Relaxed surfaces of AgSbS (Pnma)

Miller indices refer to the conventional cell with roughly a = 12.6 Å, b = 4.3 Å, c = 6.2 Å. A slab's termination, or an adsorbate's site, needn't be the most stable one. Unless it was free, the lattice is the bulk crystal's, which may come from another functional.

A (100) slab (4 Ag, 4 S and 4 Sb atoms), relaxed in r2SCAN+rVV10:
12
Lattice="4.2009 0 0 0 6.1467 0 0 0 24.986" pbc="T T F"
S 1.05 1.264 7.253
Ag 3.151 0.022 7.676
Sb 3.151 3.957 9.228
Sb 1.05 2.027 9.552
S 3.151 4.875 11.474
Ag 1.05 0.141 11.601
Ag 3.151 3.215 13.385
S 1.05 1.801 13.512
Sb 3.151 5.101 15.434
Sb 1.05 0.883 15.758
Ag 1.05 3.095 17.31
S 3.151 4.338 17.733

A (201) slab (24 Ag, 24 S and 24 Sb atoms), relaxed in r2SCAN+rVV10 with the first 28 atoms held:
72
Lattice="8.4018 0 0 0 17.4309 0 0 0 27.5361" pbc="T T F"
Ag 3.151 1.332 11.558
Ag 7.352 1.332 11.558
Sb 3.151 15.987 11.621
Sb 7.352 15.987 11.621
Sb 3.151 8.081 12.435
Sb 7.352 8.081 12.435
Ag 1.05 4.755 12.487
Ag 5.251 4.755 12.487
S 1.05 2.225 12.651
S 5.251 2.225 12.651
S 1.05 11.405 13.118
S 5.251 11.405 13.118
S 3.151 5.844 13.386
S 7.352 5.844 13.386
S 3.151 15.024 13.853
S 7.352 15.024 13.853
Ag 3.151 12.494 14.017
Ag 7.352 12.494 14.017
Sb 1.05 9.168 14.069
Sb 5.251 9.168 14.069
Sb 1.05 1.262 14.883
Sb 5.251 1.262 14.883
Ag 1.05 15.917 14.946
Ag 5.251 15.917 14.946
Ag 3.151 5.667 15.915
Ag 7.352 5.667 15.915
Sb 3.151 2.891 15.978
Sb 7.352 2.891 15.978
Sb 7.286 4.024 8.07
Sb 3.142 4.07 8.077
Ag 3.182 15.639 8.136
S 5.528 15.401 8.283
S 0.83 15.683 8.305
Sb 1.447 11.949 8.514
Ag 5.042 0.368 8.727
S 0.879 7.233 8.73
S 5.219 7.411 8.832
S 7.564 10.941 8.788
Ag 0.867 0.66 8.958
S 3.068 1.812 9.043
S 7.095 1.799 9.062
Ag 2.977 8.17 9.619
Sb 0.996 5.045 9.724
Sb 5.238 5.175 9.738
Ag 7.32 8.522 9.714
S 3.058 10.731 9.747
Sb 1.04 14.421 10.379
Ag 5.453 11.47 10.499
Sb 5.283 14.367 10.483
Ag 8.301 11.024 11.055
S 7.369 10.258 16.799
Sb 3.098 12.238 16.829
Sb 7.311 12.684 16.785
Ag 1.323 9.003 16.892
Ag 5.026 9.029 16.909
S 1.004 6.517 17.099
S 5.298 6.53 17.095
S 1.144 15.63 17.502
S 5.175 15.631 17.5
Ag 7.362 16.705 17.603
Ag 3.163 16.986 17.875
S 7.339 1.719 18.147
S 3.161 10.167 18.078
S 3.142 1.966 18.273
Sb 1.088 13.4 18.519
Sb 5.12 13.394 18.506
Ag 0.974 3.012 18.798
Ag 5.306 3.022 18.797
Ag 7.377 9.103 18.881
Sb 0.445 5.615 19.308
Sb 5.852 5.621 19.301
Sb 7.351 7.414 20.884
